Relaxed point defects in IrInS3 (R3m)

Each is one defect in a periodic cell, named by the atoms that it adds and removes. Nearby atoms may have rearranged, and its site needn't be the most stable one. Unless it was free, the lattice is the bulk crystal's, which may come from another functional.

One S vacancy (In10Ir10S29, charge -2), relaxed in r2SCAN+rVV10:
49
Lattice="-9.2626 3.2087 0 -1.8525 5.3478 -8.7595 -1.8525 -7.4869 -8.7595" pbc="T T T"
S -7.423 0.04 -16.411
S -11.142 0.054 -16.426
In -7.335 -0.18 -13.965
In -3.699 -0.172 -13.953
In -10.986 -0.135 -13.971
S -9.157 -1.34 -12.832
S -5.518 -1.339 -12.799
S -7.369 1.981 -12.769
S -3.698 1.996 -12.781
S -11.02 2.052 -12.798
S -3.47 -4.328 -12.616
S -5.589 3.271 -9.855
S -11.157 6.479 -9.864
S -5.576 -3.154 -9.817
S -9.255 -3.147 -9.848
S -3.732 0.046 -9.815
S -11.123 0.069 -9.81
S -7.42 0.05 -9.825
S -9.305 3.262 -9.837
Ir -1.878 -7.427 -8.705
Ir -7.426 -4.221 -8.658
Ir -3.72 -4.222 -8.659
Ir -9.269 -1.005 -8.659
Ir -7.429 2.211 -8.693
Ir -3.741 2.215 -8.696
Ir -9.297 5.416 -8.707
Ir -5.584 5.404 -8.699
Ir -5.577 -1.004 -8.645
Ir -1.874 -1.007 -8.642
S -1.862 -5.304 -7.65
S -7.422 -2.084 -7.618
S -3.725 -2.085 -7.604
S -9.267 1.136 -7.612
S -5.579 1.153 -7.613
S -1.881 1.157 -7.631
S -7.46 4.359 -7.638
S -3.717 4.359 -7.626
In -7.31 -2.11 -5.153
In -3.694 -2.133 -5.129
In -9.211 0.999 -5.126
In -1.902 1.075 -5.138
In -5.558 1.683 -5.129
In -7.338 3.836 -5.117
In -3.758 3.831 -5.082
S -7.263 0.026 -4.004
S -3.841 0.036 -4.046
S -9.443 3.094 -3.894
S -5.583 1.141 -1.102
S -1.878 1.131 -1.086

One S vacancy (In10Ir10S29, charge -1, atomic moments summing to 0.7 μB), relaxed in r2SCAN+rVV10:
49
Lattice="-9.2626 3.2087 0 -1.8525 5.3478 -8.7595 -1.8525 -7.4869 -8.7595" pbc="T T T"
Ir -3.724 -2.095 -17.431
S -11.132 0.04 -16.402
S -7.422 0.034 -16.397
In -11.034 -0.106 -13.94
In -7.373 -0.115 -13.94
In -3.716 -0.146 -13.934
S -9.188 -1.309 -12.803
S -5.559 -1.295 -12.772
S -3.712 2.035 -12.766
S -11.037 2.077 -12.772
S -3.611 -4.32 -12.683
S -7.38 2.038 -12.739
S -5.571 3.259 -9.855
S -9.265 -3.169 -9.833
S -5.579 -3.174 -9.821
S -11.128 0.042 -9.823
S -7.424 0.032 -9.836
S -3.727 0.037 -9.827
S -9.299 3.256 -9.846
S -11.142 6.467 -9.84
Ir -3.718 -4.235 -8.658
Ir -9.271 -1.022 -8.663
Ir -5.575 -1.02 -8.658
Ir -1.871 -1.024 -8.661
Ir -7.425 2.192 -8.701
Ir -3.733 2.192 -8.686
Ir -9.283 5.399 -8.686
Ir -5.577 5.39 -8.682
Ir -7.424 -4.232 -8.649
S -7.441 4.328 -7.655
S -1.864 -5.31 -7.636
S -7.421 -2.089 -7.622
S -3.723 -2.095 -7.622
S -9.266 1.124 -7.634
S -5.58 1.129 -7.634
S -1.869 1.126 -7.638
S -3.721 4.33 -7.619
In -7.328 -2.098 -5.155
In -3.709 -2.122 -5.151
In -9.235 0.996 -5.153
In -1.811 1.042 -5.156
In -7.258 3.926 -5.16
In -5.546 1.574 -5.146
In -3.847 3.934 -5.106
S -3.785 0.069 -4.055
S -7.271 0.062 -4
S -9.297 3.114 -3.911
S -5.575 1.132 -1.086
S -1.867 1.11 -1.069

One Ir vacancy (In10Ir9S30, charge -3), relaxed in r2SCAN+rVV10:
49
Lattice="-9.2626 3.2087 0 -1.8525 5.3478 -8.7595 -1.8525 -7.4869 -8.7595" pbc="T T T"
S -11.239 0.105 -16.515
S -7.454 0.036 -16.392
In -5.565 -3.288 -14.087
In -11.042 -0.048 -14.13
In -3.69 -0.018 -14.13
In -7.375 -0.072 -13.935
S -3.651 -4.249 -12.816
S -5.483 -1.141 -12.81
S -11.143 2.075 -12.819
S -9.265 -1.061 -12.706
S -3.718 2.024 -12.698
S -7.407 2.077 -12.715
S -8.967 -2.973 -10.052
S -11.138 6.12 -9.971
S -5.562 -3.15 -9.808
S -11.131 0.038 -9.809
S -3.722 0.004 -9.773
S -7.399 0.068 -9.777
S -9.261 3.207 -9.756
S -5.595 3.224 -9.775
Ir -7.43 -4.226 -8.696
Ir -3.74 -4.249 -8.67
Ir -9.268 -1.033 -8.67
Ir -5.602 5.386 -8.656
Ir -1.865 -1.056 -8.61
Ir -5.566 -1.036 -8.616
Ir -7.424 2.168 -8.576
Ir -3.711 2.158 -8.644
Ir -9.297 5.364 -8.636
S -1.866 -5.44 -7.772
S -3.642 4.376 -7.721
S -7.429 -2.108 -7.633
S -3.714 -2.135 -7.589
S -5.552 1.11 -7.553
S -1.873 1.085 -7.586
S -9.285 1.075 -7.549
S -7.429 4.321 -7.529
In -7.406 -2.18 -5.171
In -3.682 -2.172 -5.133
In -9.265 1.032 -5.07
In -5.523 1.03 -5.084
In -1.798 1.035 -5.105
In -7.366 4.232 -5.06
S -7.387 -0.076 -3.893
S -3.643 -0.056 -3.882
S -5.473 3.184 -3.882
S -9.229 3.161 -3.827
S -2.221 1.284 -1.273
S -5.611 1.079 -1.046

One Ir vacancy (In10Ir9S30, charge -2, atomic moments summing to 0.8 μB), relaxed in r2SCAN+rVV10:
49
Lattice="-9.2626 3.2087 0 -1.8525 5.3478 -8.7595 -1.8525 -7.4869 -8.7595" pbc="T T T"
S -11.232 0.074 -16.476
S -7.466 0.046 -16.393
In -11.042 -0.05 -14.089
In -3.69 -0.016 -14.096
In -5.571 -3.283 -14.036
In -7.382 -0.065 -13.933
S -3.653 -4.264 -12.798
S -5.495 -1.129 -12.795
S -11.145 2.072 -12.798
S -9.251 -1.086 -12.701
S -3.706 2.034 -12.688
S -7.402 2.08 -12.717
S -9.024 -2.998 -9.992
S -11.124 6.137 -9.958
S -5.574 -3.135 -9.807
S -11.134 0.033 -9.825
S -3.718 0.008 -9.782
S -7.393 0.067 -9.78
S -9.259 3.205 -9.772
S -5.574 3.23 -9.791
Ir -7.458 -4.21 -8.704
Ir -3.75 -4.247 -8.689
Ir -9.268 -1.043 -8.688
Ir -5.579 5.402 -8.675
Ir -1.863 -1.06 -8.621
Ir -5.563 -1.028 -8.614
Ir -7.414 2.172 -8.595
Ir -3.698 2.164 -8.648
Ir -9.285 5.356 -8.645
S -1.88 -5.421 -7.738
S -3.665 4.353 -7.673
S -7.428 -2.097 -7.617
S -3.71 -2.13 -7.594
S -9.278 1.077 -7.571
S -5.543 1.119 -7.565
S -1.862 1.08 -7.6
S -7.409 4.322 -7.559
In -7.411 -2.184 -5.154
In -3.673 -2.186 -5.135
In -9.259 1.013 -5.095
In -5.529 1.031 -5.098
In -1.809 1.041 -5.129
In -7.356 4.227 -5.095
S -7.385 -0.071 -3.9
S -3.649 -0.057 -3.91
S -9.233 3.156 -3.888
S -5.493 3.172 -3.871
S -2.199 1.292 -1.249
S -5.615 1.088 -1.059

One In vacancy (In9Ir10S30, charge -3), relaxed in r2SCAN+rVV10:
49
Lattice="-9.2626 3.2087 0 -1.8525 5.3478 -8.7595 -1.8525 -7.4869 -8.7595" pbc="T T T"
Ir -3.726 -2.111 -17.403
S -11.127 0.033 -16.373
S -7.415 0.032 -16.372
In -5.517 -3.248 -13.939
In -11.078 -0.041 -13.915
In -7.315 0.128 -13.893
In -3.68 0.117 -13.888
S -7.141 2.245 -12.873
S -3.674 -4.37 -12.77
S -9.178 -1.104 -12.773
S -5.503 -1.127 -12.753
S -11.072 2.113 -12.781
S -3.856 2.205 -12.802
S -9.285 -3.175 -9.802
S -5.569 -3.171 -9.81
S -11.158 0.032 -9.82
S -7.455 0.038 -9.827
S -3.739 0.013 -9.821
S -5.58 3.234 -9.818
S -9.272 3.256 -9.838
S -11.131 6.446 -9.819
Ir -3.73 -4.218 -8.663
Ir -5.563 -1.049 -8.668
Ir -1.905 -1.048 -8.683
Ir -7.436 2.173 -8.658
Ir -3.727 2.161 -8.66
Ir -9.282 5.383 -8.652
Ir -5.575 5.378 -8.653
Ir -7.421 -4.239 -8.646
Ir -9.295 -1.028 -8.65
S -1.889 -5.313 -7.608
S -7.43 -2.092 -7.606
S -9.301 1.119 -7.633
S -5.583 1.093 -7.628
S -1.866 1.088 -7.63
S -7.427 4.31 -7.636
S -3.725 4.302 -7.633
S -3.724 -2.1 -7.528
In -5.431 0.89 -5.163
In -1.945 0.901 -5.157
In -9.391 0.983 -5.163
In -7.366 4.225 -5.186
In -7.236 -2.213 -5.128
S -3.68 -0.332 -4.136
S -7.425 -0.011 -4.044
S -5.512 3.114 -4.023
S -9.223 3.173 -4.014
S -5.57 1.107 -1.057
S -1.87 1.081 -1.061

One In vacancy (In9Ir10S30, charge -2, atomic moments summing to 0.9 μB), loosely relaxed in r2SCAN+rVV10:
49
Lattice="-9.2626 3.2087 0 -1.8525 5.3478 -8.7595 -1.8525 -7.4869 -8.7595" pbc="T T T"
Ir -3.729 -2.107 -17.41
S -11.134 0.027 -16.384
S -7.428 0.027 -16.362
In -5.519 -3.247 -13.938
In -11.077 -0.048 -13.92
In -7.317 0.122 -13.876
In -3.679 0.113 -13.872
S -7.124 2.253 -12.892
S -3.676 -4.366 -12.77
S -9.182 -1.108 -12.772
S -11.073 2.103 -12.781
S -3.867 2.211 -12.813
S -5.503 -1.13 -12.746
S -9.281 -3.175 -9.802
S -5.567 -3.176 -9.799
S -11.154 0.03 -9.806
S -7.445 0.035 -9.817
S -3.733 0.019 -9.811
S -5.579 3.236 -9.82
S -9.273 3.252 -9.846
S -11.132 6.45 -9.827
Ir -7.424 -4.243 -8.65
Ir -9.29 -1.035 -8.654
Ir -5.564 -1.049 -8.666
Ir -1.896 -1.045 -8.674
Ir -7.438 2.175 -8.672
Ir -3.726 2.17 -8.672
Ir -9.285 5.379 -8.666
Ir -5.577 5.384 -8.667
Ir -3.73 -4.227 -8.648
S -1.881 -5.315 -7.6
S -7.435 -2.101 -7.599
S -3.73 -2.098 -7.567
S -9.296 1.112 -7.621
S -5.584 1.104 -7.628
S -1.872 1.097 -7.626
S -7.43 4.311 -7.644
S -3.73 4.307 -7.636
In -5.437 0.899 -5.152
In -7.367 4.224 -5.187
In -7.239 -2.212 -5.109
In -1.938 0.908 -5.144
In -9.386 0.988 -5.142
S -3.681 -0.361 -4.187
S -7.423 -0.01 -4.032
S -5.513 3.118 -4.02
S -9.22 3.179 -4.004
S -5.57 1.11 -1.065
S -1.868 1.092 -1.061

One interstitial S atom (In10Ir10S31, charge -2), loosely relaxed in r2SCAN+rVV10:
51
Lattice="-9.2626 3.2087 0 -1.8525 5.3478 -8.7595 -1.8525 -7.4869 -8.7595" pbc="T T T"
S -11.178 0.083 -16.502
S -7.532 0.048 -16.44
In -3.45 -0.06 -14.125
In -5.404 -3.28 -14.013
In -10.906 0.033 -14.041
In -7.277 0.253 -13.905
S -5.371 -1.118 -12.962
S -3.515 -4.372 -12.886
S -3.53 2.067 -12.917
S -9.096 -1.076 -12.801
S -11.11 2.018 -12.638
In -8.781 2.974 -12.299
S -6.621 1.723 -11.937
S -9.372 -3.189 -10.015
S -11.341 0.086 -9.995
S -5.67 -3.161 -9.939
S -7.536 0.009 -9.921
S -3.796 0.055 -9.921
S -11.192 6.435 -9.888
S -9.301 3.258 -9.808
S -5.604 3.297 -9.804
Ir -9.413 -1.026 -8.932
Ir -1.939 -7.441 -8.78
Ir -7.516 -4.197 -8.809
Ir -3.845 -4.21 -8.758
Ir -5.695 -1.039 -8.806
Ir -1.97 -1.035 -8.789
Ir -7.477 2.161 -8.708
Ir -3.773 2.173 -8.709
Ir -9.319 5.421 -8.716
Ir -5.623 5.406 -8.685
S -1.943 -5.291 -7.803
S -7.668 -2.02 -7.786
S -9.367 1.04 -7.791
S -3.772 -2.048 -7.728
S -5.64 1.06 -7.726
S -1.918 1.094 -7.697
S -3.748 4.322 -7.686
S -7.458 4.328 -7.644
S -6.185 -2.748 -5.89
In -9.061 0.858 -5.367
In -5.494 0.853 -5.277
In -1.765 0.948 -5.255
In -7.285 4.258 -5.189
In -3.795 -2.333 -5.146
S -9.15 3.048 -4.149
S -5.416 3.081 -4.133
S -3.603 -0.108 -4.036
S -7.302 0.113 -3.824
S -5.599 1.091 -1.12
S -1.969 1.116 -1.143

One interstitial S atom (In10Ir10S31, charge -1, atomic moments summing to 0.8 μB), loosely relaxed in r2SCAN+rVV10:
51
Lattice="-9.2626 3.2087 0 -1.8525 5.3478 -8.7595 -1.8525 -7.4869 -8.7595" pbc="T T T"
S -7.457 0.036 -16.514
S -11.102 0.069 -16.518
In -3.595 -0.016 -14.055
In -5.472 -3.237 -14.004
In -10.967 0.045 -14.05
In -7.392 0.262 -14.007
S -3.579 -4.321 -12.883
S -5.523 -1.074 -12.938
S -3.662 2.116 -12.874
S -9.15 -1.053 -12.82
S -11.257 2.004 -12.614
In -9.02 3.06 -12.276
S -6.861 1.811 -12.08
S -9.322 -3.184 -9.996
S -5.557 -3.205 -10.015
S -11.186 0.043 -9.951
S -7.479 0.013 -9.912
S -3.693 0.046 -9.922
S -11.14 6.409 -9.875
S -9.264 3.233 -9.755
S -5.55 3.24 -9.824
Ir -7.427 -4.247 -8.87
Ir -5.591 -1.068 -8.857
Ir -1.876 -7.469 -8.772
Ir -3.753 -4.25 -8.785
Ir -9.322 -1.057 -8.814
Ir -1.893 -1.064 -8.748
Ir -7.411 2.136 -8.698
Ir -3.711 2.15 -8.7
Ir -9.267 5.394 -8.704
Ir -5.563 5.368 -8.71
S -7.459 -2.12 -7.895
S -1.887 -5.331 -7.757
S -3.735 -2.101 -7.76
S -9.289 1.038 -7.706
S -5.577 1.022 -7.734
S -1.869 1.077 -7.665
S -3.697 4.304 -7.687
S -7.399 4.306 -7.645
S -6.444 -2.633 -5.945
In -5.549 0.876 -5.275
In -9.18 0.955 -5.261
In -3.89 -2.283 -5.221
In -1.819 0.985 -5.214
In -7.322 4.267 -5.184
S -9.195 3.135 -4.072
S -5.458 3.087 -4.126
S -3.666 -0.105 -4.041
S -7.369 0.182 -3.806
S -1.889 1.071 -1.16
S -5.558 1.03 -1.145

One interstitial Ir atom (In10Ir11S30, charge +3), loosely relaxed in r2SCAN+rVV10:
51
Lattice="-9.2626 3.2087 0 -1.8525 5.3478 -8.7595 -1.8525 -7.4869 -8.7595" pbc="T T T"
Ir -3.726 -2.122 -17.273
S -11.086 -0.014 -16.367
S -7.418 0.07 -16.399
In -11.073 -0.039 -13.896
In -7.363 -0.024 -13.928
In -3.677 -0.029 -13.898
In -5.531 -3.233 -13.647
S -7.36 2.144 -12.763
S -3.615 -4.38 -12.654
S -9.201 -1.102 -12.693
S -11.069 2.12 -12.736
S -5.517 -1.016 -12.628
S -5.611 -3.191 -9.917
S -11.124 0.013 -9.937
S -7.414 0.019 -9.907
S -3.74 0.085 -9.867
S -9.274 3.235 -9.943
S -9.342 -3.233 -9.797
S -5.375 3.347 -9.751
S -2.081 3.365 -9.741
Ir -3.725 -4.216 -8.784
Ir -1.867 -1.049 -8.764
Ir -7.474 2.139 -8.756
Ir -9.237 5.338 -8.758
Ir -7.429 -4.262 -8.696
Ir -9.288 -1.037 -8.72
Ir -5.588 -1.045 -8.739
Ir -3.73 2.158 -8.563
Ir -5.599 5.346 -8.524
S -3.718 -2.138 -7.801
S -9.278 1.105 -7.767
S -7.429 -2.112 -7.695
S -1.825 1.06 -7.722
S -1.875 -5.242 -7.646
S -5.606 1.051 -7.622
S -7.512 4.264 -7.646
S -3.742 4.281 -7.365
In -3.719 -2.233 -5.359
In -9.155 1.051 -5.31
In -1.773 1.114 -5.306
In -7.38 -2.176 -5.232
In -5.56 1.042 -5.123
In -7.374 4.261 -5.116
S -3.539 -0.114 -4.069
S -1.811 -3.04 -3.986
S -7.417 -0.056 -3.969
S -9.364 3.103 -3.923
S -5.597 3.125 -3.845
Ir -1.863 -1.062 -2.527
S -5.515 1.064 -1.07
S -1.879 0.813 -0.971

One interstitial Ir atom (In10Ir11S30, charge +1), loosely relaxed in r2SCAN+rVV10:
51
Lattice="-9.2626 3.2087 0 -1.8525 5.3478 -8.7595 -1.8525 -7.4869 -8.7595" pbc="T T T"
S -11.178 0.152 -16.509
In -11.045 -0.067 -14.051
In -3.731 0.017 -14.071
In -5.455 -3.374 -13.995
In -7.245 -0.209 -13.545
S -10.92 2.141 -13.079
S -3.576 -4.465 -12.859
S -9.302 -1.283 -12.803
In -5.785 2.825 -12.804
S -5.23 -1.339 -12.66
S -3.486 1.912 -12.522
S -7.593 1.339 -11.653
S -9.39 -3.072 -9.988
S -5.661 -3.025 -10.001
S -11.229 0.201 -9.984
S -3.737 0.164 -9.893
S -11.182 6.549 -9.891
S -7.501 0.265 -9.802
S -9.331 3.345 -9.83
S -5.631 3.358 -9.812
Ir -9.403 -0.899 -8.862
Ir -1.932 -7.337 -8.756
Ir -7.509 -4.111 -8.842
Ir -3.818 -4.072 -8.832
Ir -5.615 -0.898 -8.846
Ir -1.922 -0.916 -8.717
Ir -3.755 2.29 -8.716
Ir -9.336 5.492 -8.72
Ir -5.63 5.511 -8.699
Ir -7.491 2.315 -8.626
S -1.927 -5.173 -7.792
S -5.695 -5.139 -7.831
S -7.532 -1.95 -7.835
S -3.868 -1.937 -7.707
S -9.383 1.178 -7.667
S -5.578 1.197 -7.655
S -1.919 1.203 -7.677
S -3.752 4.437 -7.667
S -7.483 4.456 -7.655
Ir -4.751 -3.62 -6.402
In -6.948 -2.489 -5.437
In -9.216 0.805 -5.218
In -1.78 0.834 -5.24
In -5.461 0.888 -5.207
In -7.375 4.093 -5.236
S -7.28 -0.328 -4.165
S -5.492 3.072 -4.063
S -9.186 2.964 -4.049
S -3.622 -0.062 -3.902
S -5.637 1.17 -1.158
S -1.937 1.199 -1.147

One interstitial Ir atom (In10Ir11S30, charge +2, atomic moments summing to 0.8 μB), loosely relaxed in r2SCAN+rVV10:
51
Lattice="-9.2626 3.2087 0 -1.8525 5.3478 -8.7595 -1.8525 -7.4869 -8.7595" pbc="T T T"
Ir -3.725 -2.133 -17.268
S -11.086 -0.017 -16.36
S -7.412 0.064 -16.405
In -11.048 -0.049 -13.893
In -7.36 -0.022 -13.935
In -3.67 0.001 -13.894
In -5.532 -3.228 -13.665
S -7.362 2.151 -12.768
S -3.611 -4.371 -12.668
S -9.177 -1.126 -12.711
S -11.066 2.121 -12.744
S -5.508 -1.01 -12.637
S -5.612 -3.192 -9.912
S -11.127 0.007 -9.938
S -7.428 0.015 -9.898
S -3.748 0.081 -9.867
S -9.281 3.237 -9.932
S -9.34 -3.246 -9.799
S -5.424 3.318 -9.756
S -2.063 3.342 -9.741
Ir -3.726 -4.222 -8.782
Ir -1.873 -1.05 -8.767
Ir -9.256 5.347 -8.751
Ir -7.428 -4.268 -8.689
Ir -9.297 -1.052 -8.719
Ir -5.594 -1.047 -8.734
Ir -7.468 2.145 -8.741
Ir -3.741 2.152 -8.571
Ir -5.595 5.343 -8.543
S -3.723 -2.141 -7.797
S -9.286 1.091 -7.773
S -7.433 -2.117 -7.689
S -1.836 1.062 -7.726
S -7.502 4.272 -7.656
S -1.881 -5.253 -7.644
S -5.62 1.056 -7.624
S -3.745 4.274 -7.382
In -3.716 -2.205 -5.352
In -9.132 1.107 -5.32
In -1.761 1.11 -5.311
In -7.382 -2.149 -5.223
In -5.537 1.052 -5.12
In -7.402 4.195 -5.116
S -1.794 -3.016 -3.999
S -3.527 -0.101 -4.048
S -7.421 -0.032 -3.966
S -9.386 3.11 -3.888
S -5.563 3.134 -3.828
Ir -1.866 -1.062 -2.52
S -5.522 1.061 -1.068
S -1.872 0.806 -0.975

One interstitial In atom (In11Ir10S30, charge +3), loosely relaxed in r2SCAN+rVV10:
51
Lattice="-9.2626 3.2087 0 -1.8525 5.3478 -8.7595 -1.8525 -7.4869 -8.7595" pbc="T T T"
Ir -3.707 -2.115 -17.291
S -7.422 0.082 -16.352
S -11.085 0.008 -16.332
In -3.665 -0.144 -13.958
In -11.045 -0.053 -13.859
In -7.349 -0.022 -13.878
In -5.514 -3.261 -13.68
S -9.184 -1.12 -12.657
S -11.067 2.107 -12.701
S -7.364 2.152 -12.723
S -3.607 -4.391 -12.632
S -5.494 -1.057 -12.625
S -5.614 -3.195 -9.886
S -11.142 0.01 -9.924
S -7.437 0.019 -9.9
S -3.744 0.086 -9.864
S -9.278 3.251 -9.906
S -9.321 -3.234 -9.799
S -5.504 3.292 -9.693
S -11.18 6.486 -9.67
Ir -1.877 -1.045 -8.76
Ir -7.426 -4.253 -8.662
Ir -3.735 -4.208 -8.738
Ir -9.291 -1.045 -8.729
Ir -5.6 -1.039 -8.734
Ir -7.469 2.148 -8.744
Ir -9.242 5.357 -8.704
Ir -3.724 2.157 -8.572
Ir -5.579 5.379 -8.53
S -3.734 -2.102 -7.786
S -9.287 1.098 -7.79
S -7.435 -2.097 -7.675
S -5.62 1.067 -7.657
S -1.838 1.058 -7.71
S -1.867 -5.259 -7.643
S -7.473 4.279 -7.641
S -3.721 4.291 -7.399
In -3.763 -2.247 -5.372
In -9.166 0.985 -5.365
In -1.808 1.138 -5.313
In -7.389 -2.178 -5.205
In -5.657 1.093 -5.195
In -7.291 4.299 -5.168
S -1.828 -3.194 -4.15
S -3.667 -0.058 -4.207
S -9.264 3.132 -4.127
S -7.437 -0.043 -3.956
S -5.576 3.127 -3.85
In -1.855 -1.068 -2.456
S -5.521 1.085 -1.036
S -1.871 0.995 -0.911

One interstitial In atom (In11Ir10S30, charge +1), relaxed in r2SCAN+rVV10:
51
Lattice="-9.2626 3.2087 0 -1.8525 5.3478 -8.7595 -1.8525 -7.4869 -8.7595" pbc="T T T"
Ir -3.702 -2.121 -17.382
S -7.42 0.045 -16.353
S -11.107 0.022 -16.347
In -3.655 -0.131 -13.974
In -11.044 -0.052 -13.882
In -7.341 -0.024 -13.888
In -5.512 -3.268 -13.842
S -3.699 2.094 -12.906
S -3.633 -4.351 -12.676
S -9.182 -1.106 -12.673
S -5.493 -1.112 -12.678
S -11.069 2.093 -12.692
S -7.371 2.133 -12.715
S -11.162 0.016 -9.866
S -7.456 0.021 -9.876
S -3.741 0.05 -9.861
S -9.286 -3.226 -9.827
S -5.59 -3.195 -9.838
S -5.618 3.228 -9.763
S -9.279 3.251 -9.84
S -11.06 6.395 -9.757
Ir -3.726 -4.219 -8.654
Ir -9.298 -1.056 -8.708
Ir -5.603 -1.04 -8.71
Ir -1.886 -1.039 -8.715
Ir -7.464 2.139 -8.684
Ir -7.424 -4.257 -8.648
Ir -3.726 2.149 -8.641
Ir -9.244 5.359 -8.616
Ir -5.572 5.372 -8.608
S -1.859 -5.323 -7.657
S -7.441 -2.102 -7.657
S -3.74 -2.074 -7.7
S -9.313 1.07 -7.72
S -5.609 1.084 -7.683
S -1.866 1.076 -7.674
S -7.4 4.27 -7.621
S -3.707 4.287 -7.554
In -3.751 -2.167 -5.283
In -9.201 0.996 -5.3
In -1.844 1.096 -5.257
In -7.392 -2.174 -5.185
In -5.667 1.117 -5.237
In -7.26 4.298 -5.184
S -9.204 3.183 -4.155
S -3.757 0.017 -4.134
S -7.423 -0.034 -3.957
S -5.52 3.154 -3.879
In -1.837 -1.064 -2.408
S -5.552 1.08 -1.025
S -1.877 1.14 -0.984

One interstitial In atom (In11Ir10S30, charge +2, atomic moments summing to 0.8 μB), relaxed in r2SCAN+rVV10:
51
Lattice="-9.2626 3.2087 0 -1.8525 5.3478 -8.7595 -1.8525 -7.4869 -8.7595" pbc="T T T"
Ir -3.704 -2.12 -17.332
S -7.421 0.064 -16.35
S -11.095 0.014 -16.339
In -3.661 -0.136 -13.962
In -11.043 -0.052 -13.87
In -7.342 -0.021 -13.881
In -5.513 -3.265 -13.76
S -3.689 2.123 -12.914
S -3.619 -4.369 -12.653
S -9.181 -1.11 -12.664
S -11.068 2.1 -12.697
S -7.367 2.145 -12.719
S -5.494 -1.086 -12.649
S -5.602 -3.197 -9.862
S -11.152 0.011 -9.896
S -7.447 0.018 -9.89
S -3.742 0.069 -9.866
S -9.278 3.251 -9.875
S -9.304 -3.232 -9.811
S -5.557 3.263 -9.726
S -11.124 6.443 -9.712
Ir -7.425 -4.256 -8.655
Ir -3.73 -4.216 -8.698
Ir -9.295 -1.052 -8.719
Ir -5.601 -1.039 -8.724
Ir -1.881 -1.043 -8.739
Ir -7.466 2.142 -8.717
Ir -9.244 5.358 -8.663
Ir -3.726 2.153 -8.605
Ir -5.577 5.376 -8.565
S -9.298 1.083 -7.758
S -7.437 -2.1 -7.667
S -3.737 -2.091 -7.748
S -5.616 1.075 -7.672
S -1.852 1.065 -7.693
S -1.863 -5.292 -7.647
S -7.44 4.272 -7.628
S -3.714 4.288 -7.473
In -3.757 -2.206 -5.332
In -9.183 0.994 -5.336
In -1.826 1.119 -5.285
In -7.391 -2.173 -5.194
In -5.663 1.108 -5.218
In -7.277 4.301 -5.173
S -3.713 -0.021 -4.173
S -9.233 3.16 -4.14
S -7.431 -0.035 -3.956
S -5.549 3.142 -3.864
In -1.846 -1.065 -2.433
S -5.535 1.081 -1.03
S -1.874 1.062 -0.943

S in place of one Ir atom (In10Ir9S31, charge +1), loosely relaxed in r2SCAN+rVV10:
50
Lattice="-9.2626 3.2087 0 -1.8525 5.3478 -8.7595 -1.8525 -7.4869 -8.7595" pbc="T T T"
S -7.471 0.049 -16.357
S -11.108 0.015 -16.341
In -5.564 -3.271 -13.955
In -11.039 -0.069 -13.925
In -7.37 -0.05 -13.888
In -3.66 -0.025 -13.942
S -3.678 -4.311 -12.755
S -9.206 -1.143 -12.681
S -5.498 -1.132 -12.742
S -11.092 2.074 -12.721
S -7.363 2.094 -12.705
S -3.663 2.104 -12.695
S -9.068 -3.052 -9.895
S -11.15 0.01 -9.858
S -5.574 3.262 -9.86
S -11.139 6.194 -9.893
S -5.581 -3.151 -9.809
S -7.399 0.044 -9.835
S -3.735 0.012 -9.838
S -9.284 3.228 -9.845
Ir -3.736 -4.268 -8.666
Ir -7.465 -4.212 -8.671
Ir -9.275 -1.061 -8.703
Ir -1.874 -1.059 -8.688
Ir -7.424 2.186 -8.683
Ir -3.701 2.186 -8.701
Ir -9.323 5.4 -8.678
Ir -5.583 5.412 -8.697
Ir -5.572 -1.02 -8.65
S -9.274 1.087 -7.679
S -7.426 4.331 -7.672
S -1.864 -5.246 -7.607
S -7.415 -2.083 -7.594
S -3.716 -2.109 -7.626
S -5.566 1.131 -7.635
S -1.885 1.069 -7.641
S -3.783 4.295 -7.61
In -3.657 -2.197 -5.164
In -9.242 0.967 -5.234
In -5.522 1.056 -5.168
In -1.846 1.052 -5.194
In -7.321 4.262 -5.226
In -7.38 -2.196 -5.13
S -9.206 3.151 -4.146
S -7.373 -0.035 -3.984
S -3.67 -0.048 -3.98
S -5.545 3.168 -3.917
S -5.62 1.134 -1.092
S -2.09 1.24 -1.12
S -9.334 3.281 -1.064

S in place of one Ir atom (In10Ir9S31, charge +3), loosely relaxed in r2SCAN+rVV10:
50
Lattice="-9.2626 3.2087 0 -1.8525 5.3478 -8.7595 -1.8525 -7.4869 -8.7595" pbc="T T T"
S -7.435 0.029 -16.366
S -11.028 -0.034 -16.291
In -7.381 -0.021 -13.887
In -5.562 -3.247 -13.825
In -11.093 -0.034 -13.807
In -3.669 -0.024 -13.835
S -3.699 -4.352 -12.698
S -9.213 -1.134 -12.697
S -5.533 -1.098 -12.681
S -11.063 2.118 -12.676
S -7.369 2.115 -12.711
S -3.683 2.151 -12.73
S -11.137 -0.006 -9.864
S -7.426 0.007 -9.858
S -3.717 0.039 -9.859
S -9.295 3.248 -9.855
S -5.555 3.247 -9.856
S -9.197 -3.161 -9.838
S -5.578 -3.193 -9.814
S -11.133 6.406 -9.811
Ir -3.709 -4.294 -8.686
Ir -7.438 -4.25 -8.669
Ir -9.283 -1.08 -8.695
Ir -1.873 -1.056 -8.705
Ir -5.572 -1.035 -8.692
Ir -7.429 2.17 -8.719
Ir -3.711 2.188 -8.681
Ir -9.292 5.395 -8.678
Ir -5.56 5.376 -8.691
S -3.717 -2.123 -7.671
S -9.272 1.088 -7.698
S -5.577 1.101 -7.677
S -1.872 1.07 -7.65
S -7.429 4.296 -7.687
S -1.864 -5.227 -7.564
S -7.409 -2.102 -7.622
S -3.83 4.249 -7.542
In -3.689 -2.176 -5.202
In -9.242 1.018 -5.234
In -1.842 1.028 -5.189
In -5.542 1.057 -5.201
In -7.402 4.263 -5.212
In -7.37 -2.168 -5.148
S -7.39 -0.015 -3.994
S -3.699 -0.034 -4.006
S -9.241 3.159 -4.027
S -5.597 3.172 -3.946
S -5.573 1.107 -1.067
S -1.93 1.112 -1.062
S -9.279 3.209 -0.087
